Relaxed structures from a DFT study of interstitial Na at the prismatic stacking fault on (11-20) in GaN (P63mc)

They can include metastable forms and reference structures, such as a clean host or a free molecule. Learned potentials proposed many of the starting structures, and made any amorphous part.

A guest at one site (Ga120N120Na, charge +1), relaxed in r2SCAN:
241
Lattice="10.3685 0 0 0 11.0286 0 -2.5921 0 24.0629" pbc="T T T"
Ga 0.001 0.916 0.728
N 3.232 0.917 0.729
Ga 5.185 0.916 0.725
N 8.417 0.917 0.729
N 0.641 4.593 0.732
Ga 2.593 4.593 0.73
N 5.825 4.593 0.73
Ga 7.778 4.594 0.729
Ga 0.001 6.43 0.728
N 3.233 6.43 0.73
Ga 5.185 6.43 0.726
N 8.417 6.43 0.729
N 0.64 10.108 0.731
Ga 2.593 10.108 0.727
N 5.825 10.108 0.729
Ga 7.778 10.108 0.728
N 0.639 1.834 2.322
Ga 2.592 1.835 2.316
N 5.824 1.835 2.318
Ga 7.777 1.835 2.316
Ga 0.001 3.672 2.319
N 3.232 3.673 2.325
Ga 5.185 3.672 2.316
N 8.416 3.673 2.323
N 0.64 7.348 2.322
Ga 2.592 7.349 2.317
N 5.824 7.349 2.32
Ga 7.777 7.35 2.316
Ga 0 9.186 2.317
N 3.232 9.186 2.32
Ga 5.184 9.185 2.315
N 8.416 9.187 2.32
Ga -0.001 0.912 3.906
N 3.23 0.914 3.912
Ga 5.183 0.911 3.899
N 8.415 0.915 3.911
N 0.639 4.589 3.917
Ga 2.591 4.592 3.911
N 5.823 4.589 3.913
Ga 7.777 4.592 3.908
Ga -0.001 6.427 3.906
N 3.231 6.429 3.912
Ga 5.183 6.427 3.902
N 8.415 6.429 3.911
N 0.638 10.103 3.913
Ga 2.59 10.105 3.905
N 5.823 10.103 3.911
Ga 7.776 10.106 3.906
N 0.635 1.829 5.506
Ga 2.586 1.836 5.493
N 5.823 1.829 5.497
Ga 7.777 1.835 5.494
Ga -0.001 3.667 5.5
N 3.229 3.672 5.514
Ga 5.181 3.663 5.49
N 8.414 3.673 5.507
N 0.636 7.343 5.506
Ga 2.588 7.346 5.496
N 5.821 7.343 5.501
Ga 7.775 7.349 5.495
Ga -0.003 9.182 5.497
N 3.229 9.185 5.504
Ga 5.182 9.18 5.493
N 8.412 9.187 5.504
Ga -0.009 0.904 7.084
N 3.225 0.926 7.093
Ga 5.174 0.903 7.063
N 8.409 0.923 7.095
N 0.634 4.574 7.106
Ga 2.584 4.589 7.096
N 5.823 4.576 7.091
Ga 7.777 4.598 7.085
Ga -0.006 6.412 7.082
N 3.224 6.424 7.097
Ga 5.173 6.407 7.068
N 8.413 6.43 7.09
N 0.634 10.1 7.094
Ga 2.583 10.119 7.075
N 5.817 10.096 7.097
Ga 7.771 10.116 7.082
N 0.637 1.828 8.688
Ga 2.577 1.833 8.686
N 5.821 1.82 8.675
Ga 7.776 1.847 8.686
Ga -0.017 3.653 8.697
N 3.241 3.673 8.73
Ga 5.2 3.672 8.672
N 8.403 3.678 8.694
N 0.639 7.342 8.672
N 5.829 7.317 8.658
Ga 2.578 7.378 8.667
Ga 7.773 7.359 8.673
Ga 5.178 9.127 8.66
Ga -0.007 9.165 8.677
N 3.238 9.191 8.663
N 8.419 9.182 8.668
Ga 5.233 0.729 10.123
Ga -0.01 0.912 10.237
N 3.256 0.92 10.24
N 8.415 0.949 10.238
N 0.627 4.557 10.247
Ga 2.542 4.69 10.21
Ga -0.017 6.466 10.239
Ga 5.177 6.459 10.226
N 8.414 6.495 10.242
N 0.639 10.032 10.249
Ga 2.577 10.052 10.232
Ga 7.802 10.054 10.246
N 5.804 4.533 10.297
Ga 7.761 4.584 10.256
N 3.234 6.54 10.251
N 5.852 9.942 10.259
Na 4.237 2.756 11.17
N 5.804 0.979 12.044
Ga 2.542 0.822 12.131
Ga 7.761 0.928 12.084
N 0.627 0.955 12.093
Ga -0.01 4.601 12.104
N 3.256 4.592 12.101
N 8.415 4.563 12.102
N 0.639 6.509 12.092
Ga 2.577 6.489 12.109
Ga 7.802 6.487 12.095
N 5.852 6.599 12.082
N 3.234 10.001 12.089
N 8.414 10.046 12.098
Ga -0.017 10.074 12.101
Ga 5.177 10.082 12.115
Ga 5.233 4.783 12.217
N 3.241 1.84 13.611
N 8.403 1.834 13.646
Ga -0.017 1.859 13.643
Ga 5.2 1.841 13.669
N 0.637 3.685 13.653
Ga 2.577 3.679 13.654
N 5.821 3.693 13.665
Ga 7.776 3.666 13.654
Ga -0.007 7.376 13.664
N 3.238 7.35 13.677
Ga 5.179 7.414 13.681
N 8.419 7.359 13.673
N 0.639 9.198 13.668
Ga 2.578 9.163 13.673
N 5.829 9.224 13.683
Ga 7.773 9.182 13.667
N 0.634 0.939 15.234
Ga 2.584 0.924 15.245
N 5.823 0.937 15.25
N 3.225 4.586 15.247
N 8.409 4.589 15.246
N 0.634 6.441 15.246
N 5.817 6.445 15.243
N 3.224 10.117 15.243
Ga 7.777 0.914 15.256
Ga -0.009 4.609 15.256
Ga 5.174 4.61 15.277
Ga 2.583 6.422 15.265
Ga 7.771 6.425 15.259
Ga -0.006 10.129 15.258
Ga 5.173 10.134 15.273
N 8.413 10.111 15.25
Ga -0.001 1.846 16.84
N 3.229 1.841 16.826
N 8.414 1.84 16.834
N 0.635 3.683 16.834
Ga 2.586 3.677 16.847
N 5.823 3.684 16.844
Ga 7.777 3.677 16.846
Ga -0.003 7.359 16.844
N 3.229 7.356 16.836
Ga 5.182 7.361 16.848
N 8.412 7.353 16.836
N 0.636 9.198 16.834
Ga 2.588 9.195 16.844
N 5.821 9.198 16.839
Ga 7.775 9.192 16.846
Ga 5.182 1.85 16.85
N 0.639 0.923 18.424
Ga 2.591 0.92 18.429
N 5.823 0.923 18.427
Ga 7.777 0.92 18.433
N -1.954 4.598 18.43
Ga -0.001 4.601 18.435
N 3.23 4.598 18.428
Ga 5.183 4.602 18.441
N 0.638 6.438 18.428
Ga 2.59 6.436 18.435
N 5.823 6.438 18.429
Ga 7.776 6.435 18.435
N -1.954 10.112 18.43
Ga -0.001 10.114 18.434
N 3.231 10.113 18.428
Ga 5.183 10.114 18.438
N -1.952 1.84 20.018
Ga 0.001 1.841 20.021
N 3.232 1.84 20.015
Ga 5.185 1.841 20.024
N 0.639 3.678 20.019
Ga 2.592 3.677 20.024
N 5.824 3.678 20.022
Ga 7.777 3.677 20.025
N -1.953 7.354 20.02
Ga 0 7.355 20.024
N 3.232 7.355 20.02
Ga 5.185 7.356 20.025
N 0.64 9.193 20.018
Ga 2.592 9.192 20.023
N 5.824 9.192 20.021
Ga 7.777 9.192 20.025
N 0.64 0.92 21.608
Ga 2.593 0.919 21.61
N 5.825 0.919 21.61
Ga 7.778 0.919 21.612
N -1.952 4.596 21.612
Ga 0.001 4.596 21.613
N 3.233 4.596 21.611
Ga 5.185 4.596 21.615
N 0.64 6.433 21.61
Ga 2.593 6.433 21.612
N 5.825 6.433 21.611
Ga 7.778 6.433 21.613
N -1.952 10.11 21.612
Ga 0.001 10.111 21.612
N 3.233 10.111 21.61
Ga 5.185 10.111 21.614
N -1.951 1.837 23.202
Ga 0.001 1.838 23.201
N 3.233 1.838 23.199
Ga 5.186 1.838 23.201
N 0.641 3.675 23.203
Ga 2.593 3.675 23.201
N 5.825 3.675 23.203
Ga 7.778 3.675 23.203
N -1.951 7.352 23.203
Ga 0.001 7.352 23.202
N 3.233 7.352 23.201
Ga 5.186 7.352 23.202
N 0.641 9.189 23.201
Ga 2.593 9.189 23.201
N 5.825 9.189 23.202
Ga 7.778 9.189 23.202

A guest at one site (Ga120N120Na, charge +1), relaxed in r2SCAN:
241
Lattice="10.3685 0 0 0 11.0286 0 -2.5921 0 24.0629" pbc="T T T"
Ga -0.006 0.912 0.743
N 3.221 0.915 0.738
N 8.412 0.906 0.744
N 0.599 4.589 0.736
N 5.791 4.597 0.718
Ga 7.761 4.589 0.739
Ga -0.025 6.436 0.744
N 8.385 6.436 0.742
N 0.63 10.103 0.732
Ga 2.579 10.11 0.745
N 5.812 10.077 0.743
Ga 7.768 10.099 0.742
Ga 5.17 0.876 0.761
Ga 2.524 4.557 0.797
N 3.221 6.449 0.763
Ga 5.268 6.522 0.902
N 0.629 1.836 2.328
Ga 2.58 1.826 2.341
N 5.811 1.834 2.322
Ga 7.766 1.833 2.333
Ga -0.025 3.667 2.344
N 3.217 3.666 2.347
Ga 5.171 3.673 2.334
N 8.394 3.675 2.328
N 0.62 7.35 2.331
Ga -0.002 9.197 2.337
N 3.222 9.193 2.335
N 8.417 9.201 2.335
Ga 2.57 7.359 2.352
N 5.858 7.399 2.429
Ga 7.813 7.366 2.365
Ga 5.171 9.219 2.365
Ga -0.007 0.919 3.928
N 3.225 0.92 3.925
Ga 5.177 0.929 3.936
N 8.409 0.925 3.921
N 0.631 4.591 3.919
Ga 2.582 4.596 3.941
N 5.813 4.595 3.918
Ga 7.767 4.596 3.93
Ga -0.002 6.429 3.936
N 3.224 6.435 3.929
N 8.417 6.429 3.936
N 0.634 10.111 3.922
Ga 2.585 10.114 3.935
N 5.82 10.125 3.937
Ga 7.774 10.118 3.933
Ga 5.173 6.428 3.979
N 0.634 1.837 5.513
Ga 2.586 1.843 5.521
N 5.82 1.842 5.517
Ga 7.773 1.844 5.52
Ga -0.006 3.673 5.521
N 3.227 3.68 5.519
Ga 5.179 3.675 5.524
N 8.41 3.681 5.514
N 0.637 7.352 5.516
Ga 2.587 7.36 5.528
N 5.822 7.356 5.538
Ga 7.775 7.359 5.529
Ga -0.004 9.189 5.519
N 3.229 9.195 5.517
Ga 5.181 9.194 5.529
N 8.412 9.195 5.515
Ga -0.006 0.909 7.103
N 3.229 0.929 7.103
Ga 5.179 0.911 7.106
N 8.413 0.929 7.103
N 0.636 4.59 7.102
Ga 2.586 4.61 7.107
N 5.821 4.592 7.105
Ga 7.771 4.61 7.105
Ga -0.005 6.423 7.106
N 3.229 6.442 7.108
Ga 5.178 6.424 7.12
N 8.414 6.443 7.109
N 0.637 10.104 7.103
Ga 2.586 10.125 7.105
N 5.822 10.108 7.109
Ga 7.772 10.125 7.105
N 0.648 1.836 8.682
N 5.833 1.837 8.684
Ga 2.591 1.86 8.701
Ga 7.776 1.86 8.701
Ga -0.001 3.658 8.701
N 3.241 3.682 8.684
Ga 5.184 3.659 8.703
N 8.425 3.682 8.683
N 0.649 7.351 8.684
Ga 2.591 7.375 8.704
N 5.834 7.353 8.692
Ga 7.777 7.375 8.705
Ga 0 9.174 8.701
N 3.241 9.197 8.684
Ga 5.184 9.175 8.705
N 8.426 9.198 8.684
Ga 0.007 0.937 10.245
Ga 5.192 0.938 10.247
N 3.251 0.978 10.248
N 8.435 0.978 10.249
N 0.659 4.541 10.248
N 5.843 4.542 10.25
Ga 2.6 4.581 10.246
Ga 7.784 4.582 10.246
Ga 0.007 6.45 10.245
N 3.251 6.49 10.248
N 0.659 10.057 10.248
Ga 2.6 10.099 10.246
Ga 7.784 10.098 10.246
Ga 5.192 6.45 10.25
N 8.436 6.49 10.25
N 5.843 10.059 10.251
Ga 2.6 0.937 12.094
Ga 7.784 0.937 12.096
N 0.659 0.978 12.092
N 5.843 0.978 12.093
N 3.251 4.542 12.092
N 8.435 4.541 12.093
Ga 0.007 4.582 12.093
Ga 5.192 4.582 12.096
Ga 7.784 6.449 12.095
N 0.658 6.491 12.091
Ga 2.599 6.451 12.091
N 5.844 6.49 12.093
Ga 0.007 10.098 12.094
N 3.251 10.058 12.091
Ga 5.192 10.099 12.096
N 8.435 10.057 12.093
Ga -0.001 1.859 13.639
Ga 5.184 1.86 13.641
Ga 2.592 3.659 13.638
Ga 7.776 3.658 13.64
Ga -0.001 7.375 13.636
N 3.242 7.353 13.649
Ga 5.185 7.375 13.637
Ga 2.592 9.175 13.636
Ga 7.776 9.174 13.639
N 3.241 1.837 13.657
N 8.425 1.836 13.659
N 0.649 3.682 13.656
N 5.833 3.682 13.659
N 8.425 7.351 13.657
N 0.649 9.197 13.656
N 5.833 9.198 13.657
N 0.637 0.929 15.237
Ga 2.586 0.911 15.235
N 5.821 0.929 15.239
Ga 7.771 0.908 15.238
Ga -0.007 4.609 15.233
N 3.229 4.592 15.236
Ga 5.179 4.61 15.237
N 8.412 4.589 15.238
N 0.637 6.442 15.232
Ga 2.586 6.424 15.221
N 5.822 6.442 15.233
Ga 7.771 6.423 15.235
Ga -0.006 10.124 15.235
N 3.23 10.108 15.232
Ga 5.18 10.125 15.236
N 8.413 10.104 15.238
Ga -0.006 1.843 16.819
N 3.228 1.842 16.824
Ga 5.181 1.844 16.821
N 8.41 1.837 16.828
N 0.635 3.68 16.821
Ga 2.587 3.675 16.817
N 5.818 3.681 16.827
Ga 7.77 3.673 16.82
Ga -0.005 7.359 16.813
N 3.23 7.356 16.803
Ga 5.183 7.359 16.812
N 8.413 7.352 16.824
N 0.637 9.195 16.824
Ga 2.589 9.194 16.812
N 5.82 9.195 16.826
Ga 7.773 9.189 16.821
N 0.633 0.92 18.415
Ga 2.585 0.929 18.405
N 5.817 0.925 18.42
Ga 7.769 0.918 18.412
N -1.961 4.591 18.422
Ga -0.01 4.596 18.399
N 3.22 4.595 18.423
Ga 5.175 4.596 18.411
N 0.631 6.435 18.411
Ga 2.581 6.428 18.362
N 5.825 6.429 18.405
Ga 7.775 6.429 18.404
N -1.958 10.11 18.418
Ga -0.007 10.114 18.405
N 3.228 10.125 18.404
Ga 5.182 10.118 18.408
N 3.266 7.398 19.912
N -1.963 1.836 20.013
Ga -0.012 1.826 20
N 3.219 1.834 20.019
Ga 5.174 1.833 20.008
N 0.625 3.665 19.993
Ga 2.579 3.672 20.007
N 5.802 3.675 20.013
Ga 7.751 3.667 19.997
N -1.972 7.35 20.01
Ga -0.022 7.359 19.988
Ga 5.221 7.366 19.977
N 0.63 9.193 20.005
Ga 2.579 9.219 19.975
N 5.825 9.201 20.006
Ga 7.774 9.197 20.004
Ga 2.675 6.522 21.439
Ga -0.068 4.557 21.544
N 0.629 0.915 21.603
Ga 2.578 0.876 21.58
N 5.82 0.906 21.597
Ga 7.77 0.912 21.597
N -1.994 4.589 21.605
N 3.199 4.597 21.623
Ga 5.169 4.589 21.602
N 0.629 6.449 21.577
N 5.793 6.436 21.599
Ga 7.751 6.436 21.597
N -1.962 10.103 21.608
Ga -0.013 10.11 21.595
N 3.22 10.077 21.598
Ga 5.176 10.099 21.599
N 3.263 1.716 23.202
N -1.975 1.829 23.202
Ga -0.025 1.813 23.202
Ga 5.218 1.798 23.202
Ga 2.675 3.481 23.202
N 0.628 3.639 23.202
N 5.792 3.664 23.202
Ga 7.75 3.664 23.202
Na 1.648 5.512 23.202
N 3.2 7.324 23.202
N -1.994 7.352 23.202
Ga -0.069 7.418 23.202
Ga 5.169 7.351 23.202
N 0.625 9.209 23.202
Ga 2.579 9.179 23.202
N 5.801 9.188 23.202
Ga 7.751 9.202 23.202

A guest at one site (Ga120N120Na, charge +1), relaxed in r2SCAN:
241
Lattice="10.3685 0 0 0 11.0286 0 -2.5921 0 24.0629" pbc="T T T"
Ga 5.271 1.008 0.56
Ga -0.022 0.921 0.718
N 3.224 0.935 0.698
N 8.388 0.921 0.721
N 0.633 4.588 0.729
Ga 2.583 4.596 0.716
N 5.816 4.563 0.719
Ga 7.771 4.585 0.72
Ga -0.003 6.426 0.719
N 3.224 6.43 0.724
Ga 5.174 6.39 0.701
N 8.415 6.421 0.718
N 0.602 10.104 0.726
Ga 2.527 10.071 0.665
N 5.794 10.111 0.744
Ga 7.764 10.103 0.723
N 0.601 1.837 2.323
N 5.796 1.81 2.323
Ga 7.764 1.837 2.323
Ga 2.526 1.904 2.323
Ga -0.022 3.687 2.323
N 3.22 3.696 2.323
Ga 5.174 3.665 2.323
N 8.397 3.675 2.323
N 5.858 7.231 2.323
N 0.62 7.343 2.323
Ga 2.571 7.328 2.323
Ga 7.814 7.312 2.323
Ga 5.27 8.995 2.323
Ga -0.023 9.178 2.323
N 3.224 9.154 2.323
N 8.387 9.179 2.324
Na 4.243 11.027 2.323
Ga -0.022 0.92 3.928
N 3.224 0.936 3.947
N 8.388 0.923 3.926
N 0.633 4.587 3.916
Ga 2.583 4.597 3.929
N 5.816 4.562 3.927
Ga 7.771 4.586 3.926
Ga -0.003 6.425 3.927
N 3.224 6.431 3.922
Ga 5.174 6.389 3.945
N 8.415 6.422 3.928
N 0.602 10.103 3.92
N 5.794 10.111 3.902
Ga 7.764 10.104 3.923
Ga 2.527 10.073 3.981
Ga 5.271 1.007 4.086
N 0.623 1.834 5.516
Ga 2.574 1.848 5.536
Ga 7.816 1.855 5.549
Ga 0.001 3.68 5.521
N 3.225 3.682 5.521
Ga 5.175 3.702 5.55
N 8.42 3.69 5.52
N 0.632 7.348 5.513
Ga 2.584 7.344 5.525
N 5.814 7.346 5.508
Ga 7.77 7.35 5.518
Ga -0.021 9.179 5.529
N 3.22 9.183 5.533
Ga 5.175 9.185 5.519
N 8.398 9.192 5.514
N 5.861 1.882 5.615
Ga -0.001 0.904 7.116
N 3.227 0.928 7.114
N 8.421 0.922 7.121
N 0.638 4.59 7.107
Ga 2.586 4.611 7.115
N 5.824 4.605 7.121
Ga 7.775 4.615 7.113
Ga -0.006 6.423 7.108
N 3.229 6.442 7.11
Ga 5.178 6.434 7.116
N 8.412 6.447 7.106
N 0.634 10.099 7.104
Ga 2.583 10.121 7.122
N 5.816 10.103 7.103
Ga 7.768 10.121 7.11
Ga 5.174 0.904 7.159
N 0.651 1.836 8.69
N 5.836 1.841 8.712
Ga 2.591 1.862 8.717
Ga 7.78 1.861 8.718
Ga 0.001 3.66 8.708
N 3.243 3.683 8.69
Ga 5.186 3.665 8.717
N 8.426 3.684 8.688
N 0.648 7.35 8.686
Ga 2.591 7.374 8.71
N 5.834 7.355 8.691
Ga 7.778 7.375 8.709
Ga -0.001 9.172 8.71
N 3.241 9.196 8.693
Ga 5.184 9.174 8.713
N 8.424 9.198 8.688
Ga 0.01 0.936 10.257
Ga 5.192 0.94 10.271
N 3.252 0.977 10.257
N 8.439 0.977 10.259
N 0.661 4.542 10.252
N 5.846 4.547 10.257
Ga 2.601 4.584 10.255
Ga 7.787 4.585 10.255
Ga 0.009 6.45 10.254
N 3.253 6.492 10.254
Ga 5.194 6.453 10.257
N 8.437 6.492 10.253
N 0.66 10.056 10.253
Ga 2.601 10.096 10.259
N 5.844 10.059 10.255
Ga 7.785 10.098 10.255
Ga 2.601 0.935 12.106
Ga 7.788 0.934 12.108
N 0.661 0.975 12.098
N 5.847 0.974 12.106
N 3.254 4.543 12.097
N 8.438 4.543 12.097
Ga 0.01 4.583 12.103
Ga 5.195 4.585 12.106
N 0.661 6.492 12.096
Ga 2.602 6.451 12.104
N 5.846 6.494 12.099
Ga 7.787 6.451 12.104
Ga 0.01 10.096 12.104
N 3.254 10.055 12.099
Ga 5.195 10.094 12.107
N 8.437 10.054 12.098
Ga 0.004 1.86 13.648
Ga 2.596 3.66 13.647
Ga 7.78 3.66 13.648
Ga 0.004 7.373 13.648
Ga 2.595 9.173 13.649
Ga 7.78 9.172 13.65
N 3.245 1.838 13.661
N 8.43 1.837 13.664
Ga 5.188 1.86 13.651
N 0.653 3.682 13.661
N 5.837 3.683 13.663
N 3.245 7.351 13.663
Ga 5.188 7.374 13.651
N 8.429 7.35 13.664
N 0.653 9.196 13.662
N 5.837 9.195 13.665
N 0.642 0.928 15.24
Ga 2.591 0.909 15.241
N 5.827 0.928 15.242
Ga 7.776 0.909 15.246
Ga -0.001 4.61 15.245
N 3.234 4.591 15.24
Ga 5.184 4.61 15.246
N 8.418 4.59 15.242
N 0.642 6.442 15.242
Ga 2.591 6.423 15.245
N 5.826 6.443 15.243
Ga 7.776 6.423 15.247
Ga -0.001 10.123 15.245
N 3.234 10.105 15.242
Ga 5.184 10.124 15.247
N 8.418 10.104 15.243
Ga 0.001 1.844 16.825
N 3.234 1.84 16.822
Ga 5.187 1.844 16.826
N 8.418 1.838 16.83
N 0.641 3.68 16.829
Ga 2.594 3.676 16.825
N 5.826 3.681 16.831
Ga 7.778 3.675 16.829
Ga 0.001 7.357 16.828
N 3.233 7.353 16.83
Ga 5.186 7.358 16.829
N 8.417 7.352 16.832
N 0.641 9.194 16.829
Ga 2.594 9.189 16.827
N 5.825 9.194 16.832
Ga 7.778 9.188 16.829
N 0.64 0.921 18.417
Ga 2.592 0.919 18.401
N 5.826 0.921 18.418
Ga 7.777 0.918 18.415
N -1.952 4.596 18.423
Ga 0 4.599 18.415
N 3.233 4.6 18.416
Ga 5.185 4.6 18.416
N 0.64 6.436 18.421
Ga 2.592 6.435 18.415
N 5.824 6.436 18.423
Ga 7.777 6.433 18.418
N -1.953 10.11 18.423
Ga -0.001 10.113 18.413
N 3.232 10.112 18.421
Ga 5.185 10.113 18.417
N -1.952 1.84 20.01
Ga -0.002 1.842 19.997
N 3.233 1.844 19.988
Ga 5.186 1.841 19.997
N 0.64 3.677 20.009
Ga 2.592 3.682 19.996
N 5.823 3.678 20.011
Ga 7.776 3.677 20.006
N -1.955 7.354 20.014
Ga -0.003 7.354 20.004
N 3.231 7.359 20.009
Ga 5.184 7.356 20.006
N 0.638 9.191 20.007
Ga 2.59 9.191 20.002
N 5.821 9.192 20.013
Ga 7.773 9.19 20.005
Ga 2.584 0.915 21.546
N 0.635 0.919 21.596
N 5.829 0.913 21.589
Ga 7.778 0.915 21.588
N -1.954 4.597 21.603
Ga -0.004 4.598 21.589
N 3.232 4.612 21.588
Ga 5.185 4.602 21.592
N 0.637 6.433 21.6
Ga 2.588 6.444 21.589
N 5.82 6.438 21.604
Ga 7.772 6.434 21.596
N -1.958 10.106 21.606
Ga -0.007 10.109 21.583
N 3.224 10.11 21.607
Ga 5.179 10.109 21.595
N 3.269 1.885 23.096
N -1.969 1.836 23.194
Ga -0.019 1.845 23.173
Ga 5.224 1.851 23.161
N 0.633 3.678 23.19
Ga 2.582 3.705 23.159
N 5.828 3.686 23.191
Ga 7.778 3.683 23.188
Ga -0.009 7.34 23.184
N 3.222 7.348 23.203
Ga 5.177 7.347 23.192
N -1.96 7.35 23.198
N 0.628 9.179 23.178
Ga 2.582 9.187 23.191
N 5.805 9.189 23.197
Ga 7.755 9.182 23.181

A guest at one site (Ga120N120Na, charge +1), relaxed in r2SCAN:
241
Lattice="10.3685 0 0 0 11.0286 0 -2.5921 0 24.0629" pbc="T T T"
Ga -0.068 0.854 0.732
N 3.202 0.948 0.732
Ga 5.171 0.922 0.732
N 8.376 0.921 0.732
Na 1.649 2.76 0.732
N 0.63 4.633 0.732
N 5.793 4.608 0.732
Ga 7.752 4.608 0.732
Ga 2.676 4.792 0.732
N 8.395 6.444 0.732
Ga -0.023 6.459 0.732
Ga 5.22 6.475 0.732
N 3.264 6.556 0.732
N 0.626 10.091 0.732
Ga 2.58 10.122 0.732
N 5.803 10.112 0.732
Ga 7.752 10.099 0.732
N 5.794 1.837 2.335
Ga 7.753 1.837 2.337
N 3.2 3.676 2.311
Ga 5.17 3.683 2.332
N 8.376 3.683 2.329
N 0.63 7.357 2.331
N 5.821 7.366 2.337
Ga 7.772 7.361 2.336
Ga -0.011 9.19 2.338
N 3.222 9.224 2.336
Ga 5.177 9.201 2.335
N 8.408 9.199 2.326
N 0.63 1.823 2.356
Ga -0.067 3.715 2.389
Ga 2.58 7.397 2.353
Ga 2.677 1.751 2.495
Ga -0.02 0.912 3.945
N 8.398 0.923 3.923
N 0.627 4.606 3.94
Ga 2.581 4.601 3.927
N 5.804 4.597 3.921
Ga 7.753 4.606 3.937
Ga -0.01 6.445 3.934
N 3.22 6.44 3.915
Ga 5.176 6.439 3.926
N 8.407 6.437 3.92
N 0.631 10.107 3.928
N 5.826 10.099 3.927
Ga 7.776 10.105 3.929
N 3.268 0.875 4.022
Ga 5.222 0.906 3.957
Ga 2.581 10.083 3.958
N 0.633 1.836 5.523
N 5.827 1.841 5.531
Ga 7.777 1.845 5.53
Ga -0.008 3.675 5.535
N 3.222 3.679 5.513
Ga 5.177 3.675 5.523
N 8.409 3.683 5.513
Ga 2.587 7.345 5.529
N 5.819 7.345 5.516
N 0.635 7.35 5.52
Ga 7.771 7.356 5.522
Ga -0.005 9.186 5.529
N 3.23 9.178 5.532
Ga 5.184 9.181 5.526
N 8.413 9.192 5.517
Ga 2.583 1.846 5.572
Ga -0.006 0.904 7.116
N 3.232 0.921 7.13
Ga 5.182 0.905 7.117
N 8.415 0.926 7.108
N 0.637 4.587 7.111
Ga 2.586 4.607 7.112
N 5.819 4.586 7.106
Ga 7.769 4.608 7.109
Ga -0.007 6.421 7.109
N 3.23 6.435 7.109
Ga 5.18 6.419 7.108
N 8.412 6.44 7.104
N 0.639 10.101 7.109
Ga 2.588 10.116 7.118
N 5.822 10.101 7.107
Ga 7.772 10.121 7.108
N 0.649 1.833 8.691
N 5.835 1.833 8.692
Ga 2.592 1.857 8.722
Ga 7.777 1.857 8.709
Ga -0.001 3.656 8.71
N 3.241 3.678 8.688
Ga 5.185 3.656 8.707
N 8.425 3.68 8.685
N 0.649 7.346 8.686
N 5.834 7.346 8.686
Ga 2.592 7.369 8.708
Ga 7.777 7.371 8.705
Ga 0 9.169 8.708
N 3.243 9.19 8.692
Ga 5.186 9.169 8.708
N 8.426 9.193 8.685
Ga 0.008 0.931 10.253
Ga 5.194 0.932 10.255
N 3.254 0.972 10.26
N 8.437 0.972 10.252
N 0.66 4.539 10.253
N 5.844 4.539 10.252
Ga 2.601 4.58 10.252
Ga 7.785 4.58 10.25
Ga 0.008 6.447 10.251
Ga 5.193 6.447 10.251
N 3.252 6.487 10.253
N 8.436 6.488 10.251
N 0.661 10.051 10.252
Ga 2.602 10.091 10.255
N 5.845 10.052 10.253
Ga 7.785 10.092 10.251
Ga 2.602 0.93 12.104
Ga 7.786 0.931 12.1
N 0.661 0.972 12.094
N 5.846 0.972 12.097
N 3.253 4.538 12.096
N 8.437 4.539 12.094
Ga 0.009 4.58 12.1
Ga 5.193 4.58 12.1
Ga 2.601 6.446 12.101
Ga 7.785 6.447 12.099
N 0.66 6.488 12.095
N 5.844 6.488 12.096
Ga 0.009 10.092 12.1
N 3.253 10.05 12.098
Ga 5.194 10.092 12.101
N 8.437 10.051 12.095
Ga 0.002 1.856 13.64
Ga 5.187 1.856 13.644
Ga 2.594 3.655 13.645
Ga 7.778 3.656 13.643
Ga 0.002 7.369 13.644
Ga 5.186 7.37 13.645
Ga 2.594 9.168 13.646
Ga 7.779 9.169 13.644
N 3.244 1.833 13.661
N 8.427 1.833 13.659
N 0.651 3.678 13.66
N 5.835 3.679 13.661
N 3.244 7.346 13.662
N 8.427 7.347 13.66
N 0.652 9.191 13.659
N 5.836 9.192 13.662
N 0.641 0.923 15.231
Ga 2.59 0.904 15.24
N 5.824 0.924 15.24
Ga 7.773 0.905 15.238
Ga -0.003 4.606 15.24
N 3.232 4.586 15.241
Ga 5.181 4.606 15.242
N 8.416 4.587 15.238
N 0.64 6.438 15.239
Ga 2.59 6.419 15.243
N 5.824 6.439 15.241
Ga 7.773 6.42 15.241
Ga -0.003 10.119 15.238
N 3.232 10.1 15.241
Ga 5.182 10.12 15.242
N 8.416 10.101 15.239
Ga -0.002 1.84 16.809
N 3.232 1.835 16.825
Ga 5.184 1.841 16.823
N 8.415 1.835 16.824
N 0.638 3.676 16.828
Ga 2.591 3.671 16.824
N 5.822 3.678 16.83
Ga 7.775 3.672 16.821
N 3.231 7.348 16.83
N 8.415 7.349 16.829
Ga -0.001 7.353 16.823
Ga 5.183 7.355 16.826
N 0.64 9.188 16.824
Ga 2.592 9.184 16.824
N 5.823 9.192 16.83
Ga 7.775 9.185 16.823
N 0.64 0.914 18.397
Ga 2.593 0.915 18.406
N 5.823 0.919 18.419
Ga 7.773 0.914 18.406
N -1.956 4.594 18.415
Ga -0.004 4.596 18.41
N 3.227 4.593 18.421
Ga 5.18 4.597 18.413
N 0.637 6.428 18.418
Ga 2.59 6.43 18.415
N 5.82 6.434 18.422
Ga 7.772 6.431 18.412
N -1.954 10.108 18.418
Ga -0.002 10.105 18.405
N 3.23 10.107 18.42
Ga 5.182 10.11 18.415
N -1.959 1.838 20.004
Ga -0.01 1.843 19.955
N 3.235 1.844 19.997
Ga 5.184 1.843 19.997
N 0.63 3.676 20.015
Ga 2.585 3.678 20.004
N 5.817 3.681 20.014
Ga 7.768 3.678 19.992
Ga -0.005 7.343 19.998
N 3.226 7.348 20.012
N -1.957 7.353 20.008
Ga 5.179 7.353 20.005
N 0.638 9.175 19.996
Ga 2.591 9.184 20.001
N 5.821 9.19 20.011
Ga 7.771 9.188 19.998
N 0.676 0.874 21.505
Ga 2.63 0.907 21.569
N 5.806 0.922 21.603
Ga 7.756 0.913 21.581
N -1.966 4.607 21.586
Ga -0.011 4.6 21.599
N 3.212 4.598 21.606
Ga 5.161 4.605 21.589
N 0.628 6.438 21.612
Ga 2.583 6.44 21.6
N 5.815 6.436 21.606
Ga 7.766 6.447 21.592
N -1.961 10.109 21.598
Ga -0.011 10.082 21.568
N 3.234 10.1 21.599
Ga 5.184 10.104 21.597
Ga 0.085 1.75 23.031
Ga 7.71 3.715 23.137
N -1.962 1.824 23.17
N 3.202 1.837 23.192
Ga 5.16 1.837 23.19
N 0.608 3.675 23.216
Ga 2.578 3.684 23.194
N 5.784 3.683 23.198
N -1.962 7.357 23.196
Ga -0.012 7.397 23.173
N 3.229 7.366 23.19
Ga 5.18 7.361 23.19
N 0.63 9.224 23.19
Ga 2.585 9.202 23.191
N 5.816 9.198 23.201
Ga 7.765 9.191 23.188
